Relaxed crystal structures

Sr3Fe2O5F2 (I4/mmm), relaxed in r2SCAN+U:
{"group": "I4/mmm", "cell": {"a": 3.889, "c": 21.415}, "sites": [["Sr", "2a", 0, 0, 0], ["Sr", "4e", 0, 0, 0.1748], ["Fe", "4e", 0, 0, 0.4115], ["O", "2b", 0, 0, 0.5], ["O", "8g", 0, 0.5, 0.1013], ["F", "4e", 0, 0, 0.291]]}

Fe2V2O5F3 (Amm2), relaxed in r2SCAN+U:
{"group": "Amm2", "cell": {"a": 5.836, "b": 6.36, "c": 6.882}, "sites": [["V", "2a", 0, 0, 0], ["V", "2b", 0.5, 0, 0.0398], ["Fe", "4c", 0.2678, 0, 0.5013], ["F", "2a", 0, 0, 0.2933], ["F", "2a", 0, 0, 0.7097], ["O", "2b", 0.5, 0, 0.2895], ["F", "2b", 0.5, 0, 0.7252], ["O", "8f", 0.2451, 0.1935, 0.0038]]}

Fe2V2O5F3 (Pm), relaxed in r2SCAN+U:
{"group": "Pm", "cell": {"a": 4.599, "b": 6.09, "c": 4.614, "beta": 92.6}, "sites": [["V", "1a", 0, 0, 0], ["V", "1b", -0.0455, 0.5, -0.0221], ["Fe", "2c", 0.4977, 0.2612, 0.43], ["O", "1a", 0.3014, 0, 0.2724], ["F", "1a", 0.7046, 0, 0.6624], ["O", "1b", 0.282, 0.5, 0.2415], ["O", "1b", 0.7027, 0.5, 0.6635], ["O", "2c", 0.8011, 0.254, 0.1512], ["F", "2c", 0.1891, 0.2473, 0.7685]]}

Fe2V2O5F3 (Pm), relaxed in r2SCAN+U:
{"group": "Pm", "cell": {"a": 4.636, "b": 6.013, "c": 4.633, "beta": 92.3}, "sites": [["V", "1a", 0, 0, 0], ["V", "1b", -0.0415, 0.5, -0.0331], ["Fe", "2c", 0.5001, 0.2709, 0.4263], ["O", "1a", 0.2844, 0, 0.2426], ["F", "1a", 0.6985, 0, 0.6523], ["O", "1b", 0.2695, 0.5, 0.2167], ["O", "1b", 0.7069, 0.5, 0.6598], ["O", "2c", 0.7965, 0.2444, 0.1362], ["F", "2c", 0.1764, 0.2421, 0.7505]]}

Mn2Fe2O5F3 (Amm2), relaxed in r2SCAN+U:
{"group": "Amm2", "cell": {"a": 5.882, "b": 6.293, "c": 6.86}, "sites": [["Mn", "2a", 0, 0, 0], ["Mn", "2b", 0.5, 0, 0.0333], ["Fe", "4c", 0.2605, 0, 0.4935], ["F", "2a", 0, 0, 0.3125], ["F", "2a", 0, 0, 0.6865], ["O", "2b", 0.5, 0, 0.2959], ["F", "2b", 0.5, 0, 0.7069], ["O", "8f", 0.2549, 0.1925, 0.0077]]}

Fe2Cr2O5F3 (Amm2), relaxed in r2SCAN+U:
{"group": "Amm2", "cell": {"a": 5.983, "b": 6.277, "c": 6.674}, "sites": [["Cr", "2a", 0, 0, 0], ["Cr", "2b", 0.5, 0, 0.0311], ["Fe", "4c", 0.2608, 0, 0.4956], ["F", "2a", 0, 0, 0.2995], ["F", "2a", 0, 0, 0.7066], ["O", "2b", 0.5, 0, 0.3011], ["F", "2b", 0.5, 0, 0.7132], ["O", "8f", 0.2513, 0.1949, 0.0081]]}

Fe2Mo2O5F3 (Amm2), relaxed in r2SCAN+U:
{"group": "Amm2", "cell": {"a": 6.265, "b": 6.452, "c": 7.003}, "sites": [["Mo", "2a", 0, 0, 0], ["Mo", "2b", 0.5, 0, 0.0407], ["Fe", "4c", 0.2598, 0, 0.506], ["F", "2a", 0, 0, 0.2888], ["F", "2a", 0, 0, 0.7113], ["O", "2b", 0.5, 0, 0.2904], ["F", "2b", 0.5, 0, 0.7257], ["O", "8f", 0.2543, 0.1935, 0.0002]]}

Fe2Rh2O5F3 (Amm2), relaxed in r2SCAN+U:
{"group": "Amm2", "cell": {"a": 6.263, "b": 6.286, "c": 6.648}, "sites": [["Rh", "2a", 0, 0, 0], ["Rh", "2b", 0.5, 0, 0.0155], ["Fe", "4c", 0.2634, 0, 0.4864], ["F", "2a", 0, 0, 0.3045], ["F", "2a", 0, 0, 0.6966], ["O", "2b", 0.5, 0, 0.3062], ["F", "2b", 0.5, 0, 0.7021], ["O", "8f", 0.2496, 0.1963, 0.0057]]}
